Hexagonal W2Fe3As from first principles

W2Fe3As was modelled from W2Fe3P (P63/mmc; itself a constructed crystal) by replacing P by As.

The geometry is from PBEsol (VASP, 450 eV cutoff) under symmetry constraints. Values from the machine-learned potential PET-OMat-S follow a separate relaxation.

Computing times, on virtual CPUs of a shared Intel Xeon server
Method | k-points | One run
PBEsol (VASP) | 9×9×5 | not given
r2SCAN (VASP) | 9×9×5 | not given
PET-OMat-S | n/a | under 1 s on 1 CPU
PBEsol+DMFT (w2dynamics) | 8×8×4 | 6.2 min on 8 CPUs
One run is the wall time to compute the 12-atom cell from scratch, at fixed geometry with those k-points, plus any analysis of its bands, orbitals and charges, which differs between methods. DMFT's k-points and times are for primitive cells, which can have fewer atoms, and one run covers its bands and all the iterations of its loop.

The anisotropy is the energy with the spins across an axis, as a mean over such directions, less that with them along it. Here that axis is the crystal's main axis of symmetry. It is the spin-orbit part alone, with no dipolar or shape energy, for a perfectly ordered crystal at 0 K, from the magnetic force theorem on a finer k-mesh than the one listed (in the first method, 16×16×9). In tests on 17 metals, PBEsol gave the measured sign for 16, but came within a factor of two for only 10. Bulk W2Fe3As was computed with parallel spins. At its relaxed geometry under PBEsol, one antiparallel start ends about 30 meV per magnetic atom higher, and no other order was tried.

The crystal is hexagonal (P63/mmc). Its primitive cell in POSCAR format:
W2Fe3As
1.0
4.7606 0 0
-2.3803 4.1228 0
0 0 7.5244
As Fe W
2 6 4
Direct
0 0 0
0 0 0.5
0.8267 0.6534 0.25
0.1733 0.3466 0.75
0.1733 0.8267 0.75
0.8267 0.1733 0.25
0.3466 0.1733 0.25
0.6534 0.8267 0.75
0.3333 0.6667 0.0678
0.6667 0.3333 0.9322
0.6667 0.3333 0.5678
0.3333 0.6667 0.4322

At 0 K, PET-OMat-S finds no imaginary vibration in a supercell of 48 atoms.

Formation energy (eV/atom): PBEsol gives −0.089, PET-OMat-S gives −0.015
Spin moment per atom (μB): PBEsol gives 0.56
Volume per atom (Å³): PBEsol gives 12.31, PET-OMat-S gives 12.60
Magnetocrystalline anisotropy (positive for an easy axis), in meV/atom: PBEsol gives −0.536

It has no band gap in PBEsol, and the states at the Fermi level are mainly Fe d and W d. r2SCAN in the program VASP disagrees on the spin moment per atom, giving 1.30 μB. GAM in the program VASP disagrees on the spin moment per atom, giving 1.19 μB. Dynamical mean-field theory (PBEsol+DMFT in w2dynamics; U = 6.6 eV and J = 0.82 eV on Fe d; a static U of 2 eV on As p) describes the paramagnet at 600 K. Such results depend on U and J, and some true Mott insulators stay metals. The paramagnet is a metal whose quasiparticles are damped, so its mass enhancement is rough. It has a mass enhancement of 1.8 and unscreened d moments of up to 0.7 μB.